Relaxed structures: I41/a NbO2(100) on P63/mmc WSe2(0001)

1 cell of NbO2(100) on 8 of WSe2(0001), with [001] along [1-100]; the film is strained by −3.6% and −4.5% in the plane and +2.8% along its normal. The learned potential PET-MAD placed the film on the substrate, for up to three pairs of terminations. DFT then relaxed up to 6 Å on each side of the interface, with the rest of the substrate held and the rest of the film rigid, and the same atoms of each slab alone.

The interface (64 Nb, 128 O, 64 Se and 32 W atoms), relaxed in r2SCAN+rVV10:
288
Lattice="0 5.7146 0 -13.1973 0 0 0 0 67.2" pbc="T T F"
Se -11.541 0.946 6.89
Se -8.242 0.946 6.89
Se -4.942 0.946 6.89
Se -1.643 0.946 6.89
Se -13.191 3.803 6.89
Se -9.892 3.803 6.89
Se -6.592 3.803 6.89
Se -3.293 3.803 6.89
W -13.194 1.898 8.553
W -9.894 1.898 8.553
W -6.595 1.898 8.553
W -3.296 1.898 8.553
W -11.544 4.755 8.553
W -8.245 4.755 8.553
W -4.945 4.755 8.553
W -1.646 4.755 8.553
Se -11.544 0.945 10.214
Se -8.245 0.945 10.214
Se -4.945 0.945 10.214
Se -1.646 0.945 10.214
Se -13.193 3.803 10.214
Se -9.894 3.803 10.214
Se -6.595 3.803 10.214
Se -3.296 3.803 10.214
Se -9.898 1.905 13.53
Se -6.599 1.905 13.53
Se -3.299 1.905 13.53
Se 0 1.905 13.53
Se -11.548 4.762 13.53
Se -8.248 4.762 13.53
Se -4.949 4.762 13.53
Se -1.65 4.762 13.53
W -11.548 0.952 15.196
W -8.248 0.952 15.196
W -4.949 0.952 15.196
W -1.65 0.952 15.196
W -9.898 3.81 15.196
W -6.599 3.81 15.196
W -3.299 3.81 15.196
W 0 3.81 15.196
Se -9.898 1.905 16.862
Se -6.599 1.905 16.862
Se -3.299 1.905 16.862
Se 0 1.905 16.862
Se -11.548 4.762 16.862
Se -8.248 4.762 16.862
Se -4.949 4.762 16.862
Se -1.65 4.762 16.862
Se -11.548 0.952 20.072
Se -8.248 0.952 20.072
Se -4.949 0.952 20.072
Se -1.65 0.952 20.072
Se -9.898 3.81 20.072
Se -6.599 3.81 20.072
Se -3.299 3.81 20.072
Se 0 3.81 20.072
W -9.898 1.905 21.738
W -6.599 1.905 21.738
W -3.299 1.905 21.738
W 0 1.905 21.738
W -11.548 4.762 21.738
W -8.248 4.762 21.738
W -4.949 4.762 21.738
W -1.65 4.762 21.738
Se -11.548 0.952 23.404
Se -8.248 0.952 23.404
Se -4.949 0.952 23.404
Se -1.65 0.952 23.404
Se -9.898 3.81 23.404
Se -6.599 3.81 23.404
Se -3.299 3.81 23.404
Se 0 3.81 23.404
Se -11.566 2.865 26.748
Se -9.909 0.008 26.752
Se -6.614 0.003 26.752
Se -3.313 0.003 26.751
Se -0.017 0.007 26.752
Se -8.265 2.864 26.754
Se -4.967 2.86 26.753
Se -1.668 2.862 26.755
W -9.916 1.915 28.417
W -6.62 1.905 28.417
W -3.315 1.905 28.418
W -0.018 1.911 28.416
W -11.563 4.772 28.413
W -8.26 4.767 28.419
W -4.963 4.769 28.417
W -1.664 4.767 28.418
Se -9.909 0.009 30.075
Se -6.612 0.003 30.092
Se -3.31 0.001 30.082
Se -0.014 0.006 30.089
Se -11.569 2.872 30.065
Se -8.267 2.862 30.093
Se -4.973 2.86 30.062
Se -1.668 2.861 30.091
O -4.512 1.211 32.755
O -11.12 1.626 32.757
O -4.477 4.218 32.815
O -11.115 4.336 32.812
Nb -10.999 0.198 33.838
Nb -4.399 2.641 33.835
O -6.407 2.812 34.031
O -9.062 5.691 34.045
O -6.544 5.71 34.042
O -13 0.007 34.069
O -2.594 0.029 34.082
O -13.141 2.816 34.064
O -9.201 2.791 34.071
O -2.461 2.832 34.074
Nb -11.203 3.068 34.208
Nb -4.606 5.487 34.21
Nb -7.802 4.154 34.515
Nb -1.202 4.374 34.533
Nb -7.799 1.493 34.641
Nb -1.198 1.323 34.668
O -11.123 1.417 35.488
O -4.503 1.412 35.488
O -4.515 4.182 35.589
O -11.066 4.358 35.593
O -7.781 1.395 36.448
O -1.188 4.243 36.373
O -7.779 4.281 36.365
O -1.191 1.423 36.482
Nb -11.104 1.288 37.517
Nb -4.481 1.535 37.516
O -12.606 0.019 37.741
O -5.8 0.007 37.687
O -9.572 0.095 37.72
O -6.017 2.726 37.744
O -9.786 2.817 37.67
O -2.982 2.801 37.743
O -12.389 2.862 37.661
O -3.195 5.677 37.66
Nb -4.522 4.118 37.838
Nb -11.063 4.419 37.841
Nb -7.901 2.969 38.018
Nb -1.078 2.972 38.033
Nb -7.686 5.55 38.017
Nb -1.308 5.565 38.028
O -7.813 1.387 39.402
O -1.187 1.416 39.402
O -7.788 4.251 39.528
O -1.193 4.281 39.526
O -11.094 1.428 39.661
O -4.484 1.4 39.664
O -11.079 4.285 39.787
O -4.519 4.259 39.792
Nb -11.191 0.142 41.192
Nb -4.373 0.123 41.191
Nb -10.98 2.695 41.192
Nb -4.607 2.678 41.192
Nb -7.818 1.282 41.391
Nb -1.177 1.573 41.395
O -12.887 2.95 41.385
O -9.098 2.896 41.41
O -6.49 2.863 41.412
O -2.691 2.93 41.384
O -9.285 5.599 41.398
O -13.076 5.682 41.408
O -6.297 5.651 41.397
O -2.488 5.689 41.4
Nb -1.195 4.168 41.686
Nb -7.777 4.396 41.69
O -11.09 4.276 42.671
O -4.493 4.267 42.662
O -11.099 1.442 42.832
O -4.471 1.391 42.829
O -7.821 1.427 43.4
O -1.186 1.381 43.395
O -7.804 4.266 43.559
O -1.197 4.254 43.555
Nb -4.502 4.138 44.53
Nb -11.084 4.369 44.536
Nb -11.122 1.254 44.829
Nb -4.484 1.539 44.832
O -9.799 2.845 44.837
O -12.405 2.871 44.825
O -5.993 2.908 44.828
O -3 2.924 44.833
O -12.593 5.573 44.842
O -3.188 5.65 44.816
O -5.798 5.662 44.812
O -9.601 5.625 44.855
Nb -7.679 0.14 45.031
Nb -1.302 0.122 45.03
Nb -7.911 2.694 45.033
Nb -1.093 2.677 45.032
O -1.214 4.244 46.439
O -7.786 4.274 46.438
O -7.792 1.424 46.562
O -1.19 1.394 46.565
O -11.083 4.257 46.7
O -4.495 4.286 46.698
O -11.118 1.401 46.828
O -4.481 1.428 46.823
Nb -10.972 2.98 48.227
Nb -4.592 2.999 48.228
Nb -11.206 5.535 48.229
Nb -4.381 5.553 48.229
O -13.088 0.006 48.448
O -2.499 0.038 48.446
O -9.289 0.073 48.42
O -6.289 0.093 48.421
O -2.687 2.742 48.434
O -12.896 2.794 48.434
O -9.086 2.832 48.437
O -6.478 2.825 48.444
Nb -1.22 4.139 48.428
Nb -7.776 4.43 48.431
Nb -7.794 1.311 48.722
Nb -1.179 1.538 48.727
O -11.092 1.409 49.699
O -4.491 1.419 49.707
O -11.07 4.248 49.866
O -4.5 4.299 49.868
O -7.785 4.239 50.431
O -1.222 4.285 50.436
O -7.795 1.397 50.591
O -1.205 1.409 50.596
Nb -11.101 1.28 51.567
Nb -4.485 1.512 51.573
O -12.396 2.805 51.848
O -5.806 0.014 51.861
O -12.592 0.051 51.864
O -9.599 0.067 51.869
O -5.994 2.716 51.879
O -9.786 2.792 51.852
O -3.002 2.768 51.891
Nb -4.524 4.112 51.865
Nb -11.083 4.397 51.868
O -3.2 5.702 51.873
Nb -7.901 2.979 52.066
Nb -1.081 2.997 52.067
Nb -7.692 5.535 52.068
Nb -1.312 5.551 52.069
O -7.813 1.387 53.475
O -1.187 1.416 53.474
O -7.788 4.251 53.601
O -1.193 4.281 53.599
O -11.094 1.428 53.734
O -4.484 1.4 53.737
O -11.079 4.285 53.859
O -4.519 4.259 53.865
Nb -11.215 0.128 55.228
Nb -4.386 0.11 55.214
Nb -10.981 2.711 55.212
Nb -4.619 2.696 55.229
Nb -7.779 1.284 55.448
Nb -1.178 1.543 55.458
O -9.092 2.842 55.55
O -2.71 2.869 55.46
O -9.309 5.671 55.477
O -2.495 5.698 55.54
O -12.862 2.912 55.638
O -6.489 2.853 55.733
Nb -1.213 4.125 55.715
Nb -7.811 4.414 55.717
O -6.267 5.638 55.662
O -13.083 5.683 55.729
O -11.007 1.426 56.845
O -4.397 1.402 56.846
O -10.987 4.275 56.754
O -4.386 4.255 56.755
O -7.993 1.385 57.715
O -1.39 1.44 57.705
O -8.039 4.288 57.718
O -1.442 4.256 57.713
Nb -11.14 4.286 58.562
Nb -4.542 4.269 58.563
Nb -11.165 1.419 58.681
Nb -4.566 1.419 58.682
O -12.528 2.889 58.997
O -5.939 2.879 58.981
O -12.538 5.671 58.977
O -5.931 5.663 58.998
Nb -7.965 2.814 59.15
Nb -1.366 0.007 59.156
Nb -1.347 2.841 59.257
Nb -7.945 5.695 59.271
O -9.96 2.87 59.438
O -3.363 5.681 59.439
O -3.36 2.864 59.455
O -9.959 5.688 59.457
O -7.783 4.238 60.444
O -1.185 4.299 60.439
O -7.766 1.427 60.461
O -1.165 1.4 60.458

The strained slab of I41/a NbO2(100) alone (64 Nb and 128 O atoms), relaxed in r2SCAN+rVV10:
192
Lattice="0 5.7146 0 -13.1973 0 0 0 0 40.96" pbc="T T F"
O -4.472 1.211 6.58
O -11.076 1.643 6.585
O -4.459 4.214 6.646
O -11.07 4.359 6.648
Nb -10.957 0.224 7.669
Nb -4.359 2.631 7.662
O -12.965 0.024 7.912
O -9.02 0 7.893
O -6.505 0.017 7.898
O -2.557 0.04 7.93
O -13.103 2.832 7.914
O -9.157 2.812 7.925
O -6.365 2.829 7.897
O -2.42 2.847 7.899
Nb -11.168 3.094 8.041
Nb -4.569 5.478 8.041
Nb -7.762 4.176 8.379
Nb -1.165 4.388 8.389
Nb -1.162 1.338 8.518
Nb -7.76 1.512 8.506
O -11.078 1.436 9.325
O -4.468 1.421 9.322
O -4.464 4.202 9.435
O -11.036 4.372 9.43
O -7.739 4.303 10.223
O -1.15 4.253 10.227
O -7.742 1.411 10.312
O -1.154 1.441 10.33
Nb -4.446 1.551 11.348
Nb -11.058 1.305 11.353
O -5.756 0.013 11.528
O -9.748 2.844 11.508
O -12.348 2.87 11.508
O -3.153 5.702 11.51
O -12.568 0.05 11.581
O -9.533 0.096 11.568
O -5.974 2.759 11.592
O -2.94 2.799 11.593
Nb -4.467 4.132 11.69
Nb -11.033 4.436 11.694
Nb -7.861 2.985 11.874
Nb -1.037 2.987 11.884
Nb -7.641 5.569 11.875
Nb -1.265 5.579 11.879
O -7.771 1.403 13.254
O -1.146 1.432 13.253
O -7.747 4.267 13.38
O -1.152 4.297 13.377
O -11.052 1.444 13.512
O -4.443 1.416 13.515
O -11.037 4.301 13.638
O -4.477 4.275 13.643
Nb -4.332 0.139 15.042
Nb -11.149 0.158 15.043
Nb -10.938 2.711 15.043
Nb -4.565 2.694 15.043
Nb -7.777 1.298 15.242
Nb -1.135 1.589 15.246
O -2.649 2.946 15.235
O -12.846 2.966 15.236
O -9.243 5.615 15.249
O -6.255 5.667 15.248
O -9.056 2.912 15.261
O -6.448 2.879 15.263
O -13.035 5.699 15.259
O -2.446 5.705 15.251
Nb -1.153 4.184 15.537
Nb -7.736 4.412 15.541
O -11.048 4.293 16.522
O -4.452 4.283 16.513
O -4.43 1.407 16.68
O -11.057 1.458 16.683
O -1.145 1.397 17.246
O -7.779 1.443 17.251
O -7.762 4.282 17.411
O -1.155 4.27 17.406
Nb -4.46 4.154 18.381
Nb -11.042 4.385 18.388
Nb -11.081 1.271 18.68
Nb -4.443 1.555 18.683
O -12.363 2.887 18.676
O -9.757 2.861 18.688
O -5.952 2.924 18.678
O -2.959 2.94 18.684
O -12.551 5.589 18.693
O -9.559 5.641 18.706
O -5.756 5.678 18.663
O -3.146 5.666 18.667
Nb -1.26 0.138 18.881
Nb -7.638 0.156 18.882
Nb -7.869 2.71 18.884
Nb -1.051 2.693 18.883
O -7.744 4.29 20.289
O -1.172 4.26 20.29
O -7.75 1.44 20.413
O -1.148 1.41 20.416
O -4.454 4.302 20.549
O -11.041 4.274 20.552
O -11.076 1.417 20.68
O -4.439 1.444 20.674
Nb -10.93 2.997 22.078
Nb -4.551 3.015 22.079
Nb -11.164 5.551 22.08
Nb -4.34 5.569 22.08
O -13.047 0.022 22.299
O -9.248 0.089 22.271
O -6.247 0.109 22.272
O -2.457 0.054 22.297
O -12.854 2.81 22.285
O -9.045 2.848 22.288
O -6.436 2.841 22.295
O -2.645 2.758 22.285
Nb -1.178 4.155 22.279
Nb -7.734 4.446 22.282
Nb -7.752 1.327 22.573
Nb -1.137 1.554 22.578
O -11.05 1.425 23.55
O -4.45 1.435 23.558
O -11.028 4.264 23.717
O -4.459 4.316 23.719
O -7.744 4.255 24.282
O -1.181 4.301 24.287
O -7.754 1.413 24.442
O -1.164 1.425 24.447
Nb -11.059 1.297 25.418
Nb -4.443 1.528 25.424
O -5.765 0.03 25.712
O -3.159 0.004 25.724
O -12.55 0.067 25.715
O -9.557 0.083 25.72
O -5.953 2.732 25.73
O -12.355 2.821 25.699
O -9.745 2.808 25.703
O -2.961 2.784 25.742
Nb -4.482 4.128 25.716
Nb -11.042 4.413 25.719
Nb -7.859 2.995 25.918
Nb -1.039 3.013 25.918
Nb -7.65 5.551 25.919
Nb -1.27 5.568 25.921
O -7.771 1.403 27.326
O -1.146 1.432 27.325
O -1.152 4.297 27.45
O -7.747 4.267 27.452
O -11.052 1.444 27.585
O -4.443 1.416 27.588
O -11.037 4.301 27.71
O -4.477 4.275 27.716
Nb -11.173 0.144 29.079
Nb -4.345 0.126 29.065
Nb -10.94 2.727 29.063
Nb -4.577 2.713 29.08
Nb -7.737 1.3 29.299
Nb -1.136 1.559 29.309
O -2.668 2.885 29.311
O -9.268 5.687 29.328
O -9.051 2.858 29.401
O -2.454 5.714 29.391
O -12.821 2.929 29.489
O -6.225 5.654 29.514
O -6.447 2.869 29.584
Nb -1.171 4.141 29.566
Nb -7.77 4.43 29.569
O -13.042 5.699 29.58
O -10.945 4.291 30.605
O -4.344 4.272 30.606
O -10.966 1.442 30.696
O -4.356 1.418 30.697
O -7.951 1.401 31.566
O -1.348 1.456 31.556
O -7.997 4.304 31.569
O -1.4 4.272 31.564
Nb -11.098 4.303 32.413
Nb -4.5 4.285 32.414
Nb -11.124 1.435 32.533
Nb -4.524 1.435 32.533
O -12.487 2.905 32.848
O -5.897 2.896 32.832
O -12.496 5.687 32.828
O -5.889 5.679 32.849
Nb -1.324 0.023 33.007
Nb -7.923 2.83 33.001
Nb -1.306 2.857 33.108
Nb -7.903 5.711 33.122
O -9.919 2.887 33.289
O -3.319 2.88 33.306
O -9.918 5.705 33.308
O -3.321 5.697 33.291
O -7.725 1.443 34.312
O -1.124 1.416 34.309
O -7.742 4.254 34.295
O -1.144 4.315 34.29

The interface (64 Nb, 128 O, 64 Se and 32 W atoms), relaxed in r2SCAN+rVV10:
288
Lattice="0 5.7146 0 -13.1973 0 0 0 0 67.2" pbc="T T F"
Se -11.541 0.946 6.798
Se -8.242 0.946 6.798
Se -4.942 0.946 6.798
Se -1.643 0.946 6.798
Se -13.191 3.803 6.798
Se -9.892 3.803 6.798
Se -6.592 3.803 6.798
Se -3.293 3.803 6.798
W -13.194 1.898 8.462
W -9.894 1.898 8.462
W -6.595 1.898 8.462
W -3.296 1.898 8.462
W -11.544 4.755 8.462
W -8.245 4.755 8.462
W -4.945 4.755 8.462
W -1.646 4.755 8.462
Se -11.544 0.945 10.122
Se -8.245 0.945 10.122
Se -4.945 0.945 10.122
Se -1.646 0.945 10.122
Se -13.193 3.803 10.122
Se -9.894 3.803 10.122
Se -6.595 3.803 10.122
Se -3.296 3.803 10.122
Se -9.898 1.905 13.438
Se -6.599 1.905 13.438
Se -3.299 1.905 13.438
Se 0 1.905 13.438
Se -11.548 4.762 13.438
Se -8.248 4.762 13.438
Se -4.949 4.762 13.438
Se -1.65 4.762 13.438
W -11.548 0.952 15.105
W -8.248 0.952 15.105
W -4.949 0.952 15.105
W -1.65 0.952 15.105
W -9.898 3.81 15.105
W -6.599 3.81 15.105
W -3.299 3.81 15.105
W 0 3.81 15.105
Se -9.898 1.905 16.771
Se -6.599 1.905 16.771
Se -3.299 1.905 16.771
Se 0 1.905 16.771
Se -11.548 4.762 16.771
Se -8.248 4.762 16.771
Se -4.949 4.762 16.771
Se -1.65 4.762 16.771
Se -11.548 0.952 19.98
Se -8.248 0.952 19.98
Se -4.949 0.952 19.98
Se -1.65 0.952 19.98
Se -9.898 3.81 19.98
Se -6.599 3.81 19.98
Se -3.299 3.81 19.98
Se 0 3.81 19.98
W -9.898 1.905 21.646
W -6.599 1.905 21.646
W -3.299 1.905 21.646
W 0 1.905 21.646
W -11.548 4.762 21.646
W -8.248 4.762 21.646
W -4.949 4.762 21.646
W -1.65 4.762 21.646
Se -11.548 0.952 23.312
Se -8.248 0.952 23.312
Se -4.949 0.952 23.312
Se -1.65 0.952 23.312
Se -9.898 3.81 23.312
Se -6.599 3.81 23.312
Se -3.299 3.81 23.312
Se 0 3.81 23.312
Se -13.194 1.903 26.548
Se -9.892 1.903 26.547
Se -3.294 1.901 26.545
Se -11.548 4.759 26.544
Se -8.246 4.758 26.549
Se -6.593 1.903 26.55
Se -4.949 4.758 26.552
Se -1.649 4.756 26.55
W -11.544 0.947 28.21
W -8.239 0.946 28.213
W -1.645 0.948 28.212
W -4.943 0.952 28.215
W -13.195 3.808 28.215
W -9.898 3.812 28.214
W -6.602 3.805 28.218
W -3.297 3.803 28.216
Se -13.192 1.9 29.885
Se -9.887 1.903 29.858
Se -6.593 1.899 29.891
Se -3.287 1.898 29.869
Se -11.551 4.764 29.874
Se -8.252 4.759 29.89
Se -4.953 4.761 29.869
Se -1.648 4.758 29.887
O -3.922 3.26 32.508
O -10.517 3.489 32.495
O -10.556 0.462 32.64
O -3.948 0.575 32.647
Nb -10.679 2.085 33.566
Nb -4.083 4.672 33.572
O -12.643 1.965 33.691
O -8.634 1.978 33.746
O -12.477 4.762 33.735
O -6.049 4.784 33.683
O -5.874 1.983 33.753
O -1.937 1.972 33.822
O -8.539 4.777 33.831
O -2.039 4.77 33.765
Nb -3.867 1.836 34.14
Nb -10.47 4.92 34.13
Nb -0.663 0.41 34.189
Nb -7.264 0.624 34.192
Nb -7.26 3.28 34.38
Nb -0.66 3.468 34.38
O -10.61 3.304 35.143
O -4.011 3.447 35.154
O -3.979 0.479 35.392
O -10.578 0.553 35.388
O -7.232 0.487 36.029
O -0.634 0.546 36.026
O -7.24 3.389 36.199
O -0.642 3.362 36.199
O -5.293 2.014 37.412
O -2.614 2.014 37.403
O -11.89 4.734 37.417
O -9.211 4.732 37.399
O -11.854 1.992 37.603
O -9.251 1.993 37.562
O -5.259 4.753 37.608
O -2.652 4.753 37.577
Nb -7.272 1.779 37.679
Nb -0.633 1.777 37.685
Nb -7.234 4.973 37.689
Nb -0.672 4.972 37.678
Nb -10.549 0.432 37.851
Nb -3.955 0.599 37.852
Nb -3.954 3.319 38.141
Nb -10.549 3.425 38.141
O -7.248 3.381 39.112
O -0.652 3.371 39.103
O -7.258 0.546 39.273
O -0.63 0.495 39.271
O -10.542 0.485 39.836
O -3.98 0.531 39.841
O -10.553 3.358 39.996
O -3.962 3.37 40.001
Nb -0.66 3.242 40.972
Nb -7.242 3.473 40.978
Nb -7.281 0.359 41.27
Nb -0.643 0.643 41.273
O -5.957 1.949 41.278
O -12.356 2.028 41.274
O -8.564 1.975 41.266
O -2.152 2.012 41.269
O -8.752 4.677 41.284
O -5.76 4.729 41.296
O -12.544 4.754 41.257
O -1.956 4.766 41.253
Nb -10.449 1.781 41.473
Nb -4.069 1.798 41.474
Nb -10.658 4.941 41.471
Nb -3.838 4.958 41.472
O -10.57 3.349 42.88
O -3.945 3.378 42.879
O -10.546 0.498 43.006
O -3.95 0.528 43.004
O -7.242 3.361 43.142
O -0.654 3.39 43.139
O -7.276 0.505 43.27
O -0.639 0.532 43.264
Nb -7.13 2.084 44.668
Nb -0.751 2.103 44.669
Nb -7.364 4.639 44.67
Nb -0.54 4.657 44.67
O -12.042 1.846 44.876
O -9.054 1.898 44.875
O -5.245 1.936 44.878
O -2.636 1.929 44.885
Nb -10.576 3.243 44.869
Nb -3.934 3.534 44.873
O -9.247 4.825 44.889
O -11.855 4.857 44.888
O -5.448 4.892 44.861
O -2.447 4.911 44.862
Nb -3.952 0.415 45.164
Nb -10.534 0.642 45.168
O -7.25 0.513 46.14
O -0.65 0.523 46.148
O -7.229 3.353 46.307
O -0.659 3.403 46.309
O -3.944 3.343 46.872
O -10.578 3.389 46.877
O -10.561 0.513 47.037
O -3.954 0.501 47.032
Nb -7.259 0.385 48.008
Nb -0.643 0.616 48.014
O -2.153 1.82 48.32
O -12.358 1.872 48.332
O -8.555 1.909 48.289
O -5.945 1.896 48.293
Nb -0.682 3.216 48.306
Nb -7.242 3.501 48.309
O -12.556 4.806 48.314
O -1.965 4.833 48.302
O -8.75 4.87 48.305
O -5.758 4.886 48.31
Nb -10.437 2.101 48.509
Nb -4.059 2.083 48.508
Nb -3.85 4.639 48.509
Nb -10.668 4.656 48.511
O -10.543 0.52 49.916
O -3.971 0.491 49.916
O -10.549 3.385 50.04
O -3.947 3.356 50.042
O -7.253 0.532 50.175
O -0.643 0.504 50.178
O -7.238 3.389 50.301
O -0.677 3.363 50.306
Nb -7.138 1.799 51.706
Nb -0.765 1.782 51.706
Nb -0.532 4.942 51.705
Nb -7.349 4.96 51.706
Nb -3.977 0.386 51.905
Nb -10.533 0.677 51.909
O -12.047 2.034 51.898
O -5.256 2 51.924
O -2.648 1.967 51.925
O -9.046 2.054 51.899
O -5.444 4.703 51.912
O -11.844 4.793 51.914
O -9.235 4.787 51.922
O -2.456 4.755 51.911
Nb -10.551 3.272 52.2
Nb -3.936 3.5 52.204
O -7.248 3.381 53.185
O -0.652 3.371 53.176
O -7.258 0.546 53.346
O -0.63 0.495 53.343
O -10.542 0.485 53.909
O -3.98 0.531 53.914
O -10.553 3.358 54.069
O -3.962 3.37 54.073
Nb -7.23 3.445 55.042
Nb -0.646 3.299 55.051
Nb -7.263 0.409 55.309
Nb -0.65 0.642 55.3
Nb -10.483 1.775 55.459
Nb -4.047 1.784 55.463
O -8.538 2.016 55.5
O -2.095 2.054 55.463
O -8.661 4.676 55.518
O -1.951 4.762 55.484
Nb -10.622 4.946 55.464
Nb -3.9 4.957 55.46
O -12.578 4.758 55.65
O -5.998 1.996 55.696
O -12.428 2.061 55.663
O -5.865 4.703 55.73
O -10.445 3.36 56.899
O -3.857 3.369 56.895
O -10.426 0.502 57.052
O -3.843 0.527 57.051
O -7.447 0.48 57.706
O -0.815 0.572 57.663
O -0.882 3.312 57.781
O -7.543 3.449 57.964
Nb -10.539 3.357 58.722
Nb -3.985 3.401 58.716
Nb -10.587 0.523 58.908
Nb -4.021 0.494 58.902
Nb -0.761 4.853 58.923
Nb -7.369 1.815 58.996
O -5.384 1.998 59.123
O -11.967 4.745 59.067
O -11.937 1.993 59.185
O -5.367 4.756 59.253
Nb -0.788 2.01 59.381
O -2.721 4.777 59.499
O -9.325 1.958 59.563
O -2.811 1.973 59.584
Nb -7.403 4.651 59.565
O -9.422 4.776 59.694
O -0.628 0.461 60.387
O -0.636 3.46 60.439
O -7.222 0.567 60.478
O -7.233 3.25 60.623

The strained slab of I41/a NbO2(100) alone (64 Nb and 128 O atoms), relaxed in r2SCAN+rVV10:
192
Lattice="0 5.7146 0 -13.1973 0 0 0 0 43.2" pbc="T T F"
O -10.709 0.417 7.34
O -10.707 3.443 7.338
O -4.09 0.553 8.133
O -4.122 3.304 8.095
O -8.346 1.947 8.169
O -8.424 4.751 8.183
Nb -10.276 1.931 8.283
Nb -10.518 4.781 8.781
O -12.298 1.963 9.062
O -12.429 4.783 9.141
O -1.907 4.778 9.088
O -2.055 1.964 9.164
Nb -3.899 4.748 9.175
O -6.079 4.774 9.3
Nb -7.552 0.403 9.351
O -6.129 1.947 9.404
Nb -0.586 0.639 9.45
Nb -4.195 1.911 9.542
Nb -7.581 3.44 9.525
Nb -0.585 3.253 9.631
O -9.822 0.521 9.846
O -9.852 3.334 9.857
O -3.956 3.409 10.705
O -4.011 0.468 10.799
O -7.452 0.515 11.297
O -0.681 0.504 11.283
O -7.455 3.373 11.414
O -0.694 3.351 11.449
O -11.907 1.967 12.64
O -11.878 4.788 12.573
O -9.36 4.698 12.722
O -9.341 2.057 12.779
O -5.444 4.683 12.751
O -2.647 4.761 12.773
Nb -7.361 1.791 12.873
Nb -0.716 1.763 12.925
O -2.719 1.929 12.88
O -5.372 1.982 12.891
Nb -7.412 4.961 12.888
Nb -0.658 4.959 12.924
Nb -4.073 0.395 13.103
Nb -10.583 0.517 13.171
Nb -10.681 3.376 13.391
Nb -4.026 3.422 13.373
O -0.738 3.367 14.349
O -7.335 3.376 14.358
O -7.344 0.542 14.519
O -0.716 0.491 14.517
O -10.629 0.481 15.082
O -4.066 0.527 15.087
O -10.639 3.354 15.242
O -4.049 3.366 15.247
Nb -0.747 3.238 16.218
Nb -7.328 3.469 16.224
Nb -7.367 0.354 16.516
Nb -0.729 0.639 16.519
O -6.044 1.945 16.524
O -12.443 2.024 16.52
O -8.65 1.971 16.512
O -2.238 2.008 16.515
O -12.63 4.75 16.503
O -8.838 4.673 16.529
O -5.846 4.725 16.542
O -2.042 4.762 16.499
Nb -10.535 1.777 16.719
Nb -4.155 1.794 16.72
Nb -10.744 4.936 16.717
Nb -3.924 4.954 16.718
O -10.656 3.344 18.126
O -4.031 3.374 18.125
O -4.037 0.524 18.249
O -10.632 0.494 18.252
O -7.328 3.357 18.388
O -0.74 3.386 18.385
O -7.362 0.501 18.516
O -0.725 0.528 18.51
Nb -7.217 2.08 19.914
Nb -0.837 2.099 19.915
Nb -7.45 4.635 19.916
Nb -0.626 4.652 19.916
O -12.129 1.842 20.122
O -9.14 1.894 20.121
O -5.331 1.932 20.124
O -2.723 1.925 20.131
Nb -10.662 3.239 20.115
Nb -4.02 3.53 20.118
O -9.333 4.821 20.135
O -11.941 4.853 20.134
O -5.534 4.888 20.107
O -2.534 4.907 20.108
Nb -4.038 0.411 20.41
Nb -10.621 0.638 20.414
O -7.337 0.509 21.386
O -0.736 0.519 21.394
O -7.315 3.348 21.553
O -0.745 3.399 21.555
O -4.03 3.339 22.118
O -10.665 3.385 22.123
O -10.647 0.508 22.283
O -4.04 0.497 22.278
Nb -7.345 0.381 23.254
Nb -0.73 0.612 23.26
O -8.641 1.905 23.535
O -6.031 1.892 23.539
O -2.051 4.829 23.548
O -2.239 1.816 23.566
O -12.444 1.868 23.578
Nb -0.768 3.212 23.552
Nb -7.328 3.497 23.555
O -12.642 4.802 23.56
O -8.836 4.866 23.551
O -5.844 4.881 23.556
Nb -10.523 2.097 23.755
Nb -4.145 2.079 23.754
Nb -3.936 4.635 23.755
Nb -10.754 4.652 23.757
O -10.629 0.516 25.162
O -4.057 0.487 25.162
O -10.635 3.381 25.286
O -4.033 3.351 25.288
O -7.339 0.528 25.421
O -0.729 0.5 25.424
O -7.324 3.385 25.546
O -0.764 3.359 25.552
Nb -7.224 1.795 26.952
Nb -0.852 1.777 26.952
Nb -0.618 4.938 26.951
Nb -7.436 4.956 26.951
O -12.133 2.03 27.144
O -9.132 2.05 27.145
Nb -4.063 0.382 27.151
Nb -10.619 0.673 27.155
O -5.342 1.996 27.17
O -2.735 1.963 27.171
O -5.53 4.699 27.158
O -11.93 4.789 27.16
O -9.321 4.782 27.167
O -2.542 4.751 27.157
Nb -10.637 3.268 27.446
Nb -4.022 3.495 27.45
O -7.335 3.376 28.431
O -0.738 3.367 28.422
O -7.344 0.542 28.592
O -0.716 0.491 28.589
O -10.629 0.481 29.155
O -4.066 0.527 29.16
O -10.639 3.354 29.315
O -4.049 3.366 29.319
Nb -0.732 3.295 30.297
Nb -7.316 3.441 30.288
Nb -0.736 0.638 30.546
Nb -7.349 0.405 30.555
Nb -10.569 1.771 30.705
Nb -4.133 1.78 30.709
O -8.624 2.012 30.746
O -2.181 2.049 30.709
O -2.037 4.758 30.73
Nb -10.709 4.942 30.71
Nb -3.986 4.953 30.706
O -8.747 4.672 30.764
O -6.084 1.992 30.942
O -12.514 2.057 30.908
O -12.665 4.754 30.896
O -5.951 4.699 30.976
O -10.531 3.356 32.145
O -3.944 3.365 32.14
O -10.512 0.498 32.298
O -3.929 0.523 32.297
O -0.901 0.568 32.909
O -7.534 0.476 32.952
O -0.968 3.308 33.027
O -7.63 3.445 33.209
Nb -10.625 3.353 33.968
Nb -4.071 3.397 33.962
Nb -4.107 0.49 34.148
Nb -10.673 0.518 34.154
Nb -7.455 1.811 34.242
Nb -0.847 4.848 34.169
O -12.054 4.741 34.313
O -12.023 1.989 34.431
O -5.47 1.994 34.369
O -5.454 4.752 34.499
Nb -0.874 2.006 34.627
O -2.807 4.773 34.745
O -9.411 1.954 34.809
O -2.897 1.969 34.83
Nb -7.489 4.646 34.811
O -9.508 4.772 34.94
O -0.715 0.457 35.633
O -7.308 0.563 35.724
O -0.722 3.456 35.685
O -7.319 3.246 35.869
